Relaxed structures: Fm-3m TiN(100) on Fm-3m SrS(100)

2 cells of TiN(100) on 1 of SrS(100), with [010] along [011]; the film is strained by +0.7% and +0.7% in the plane and +0.0% along its normal. The learned potential PET-MAD placed the film on the substrate, for up to three pairs of terminations. DFT then relaxed up to 6 Å on each side of the interface, with the rest of the substrate held and the rest of the film rigid, and the same atoms of each slab alone.

The interface (12 N, 6 S, 6 Sr and 12 Ti atoms), relaxed in r2SCAN+rVV10:
36
Lattice="4.2603 0 0 0 4.2603 0 0 0 43.2" pbc="T T F"
S 0.004 0.003 7.335
Sr 2.134 2.133 7.381
Sr 0.005 0.004 10.323
S 2.133 2.134 10.338
S 0 0 13.345
Sr 2.13 2.13 13.345
Sr 0 0 16.358
S 2.13 2.13 16.358
S 4.256 0.001 19.361
Sr 2.127 2.131 19.372
Sr 0 4.259 22.309
S 2.12 2.134 22.366
N 2.074 0.03 25.23
N 4.207 2.162 25.231
Ti 2.078 2.16 25.264
Ti 4.203 0.033 25.458
N 2.075 2.162 27.332
Ti 2.075 0.031 27.406
N 4.205 0.031 27.381
Ti 4.205 2.162 27.406
N 2.076 0.031 29.514
Ti 4.206 0.031 29.474
Ti 2.076 2.161 29.459
N 4.205 2.162 29.514
Ti 2.075 0.032 31.61
N 4.207 0.031 31.581
N 2.077 2.162 31.581
Ti 4.205 2.162 31.61
N 2.077 0.03 33.706
Ti 4.206 0.03 33.686
Ti 2.075 2.16 33.686
N 4.207 2.16 33.706
Ti 2.078 0.029 35.68
Ti 4.208 2.159 35.68
N 4.208 0.032 35.855
N 2.078 2.162 35.855

The strained slab of Fm-3m TiN(100) alone (12 N and 12 Ti atoms), relaxed in r2SCAN+rVV10:
24
Lattice="4.2603 0 0 0 4.2603 0 0 0 24" pbc="T T F"
N 2.074 0.034 6.691
N 4.204 2.164 6.691
Ti 4.204 0.034 6.85
Ti 2.074 2.164 6.85
N 4.204 0.034 8.821
N 2.074 2.164 8.821
Ti 2.074 0.034 8.875
Ti 4.204 2.164 8.875
Ti 4.204 0.034 10.928
Ti 2.074 2.164 10.928
N 2.074 0.034 10.975
N 4.204 2.165 10.975
N 4.205 0.034 13.041
N 2.075 2.164 13.041
Ti 2.073 0.035 13.07
Ti 4.203 2.165 13.07
Ti 4.203 0.032 15.146
Ti 2.073 2.163 15.146
N 2.075 0.032 15.166
N 4.205 2.162 15.166
Ti 2.075 0.032 17.14
Ti 4.205 2.162 17.14
N 4.206 0.034 17.316
N 2.076 2.164 17.316
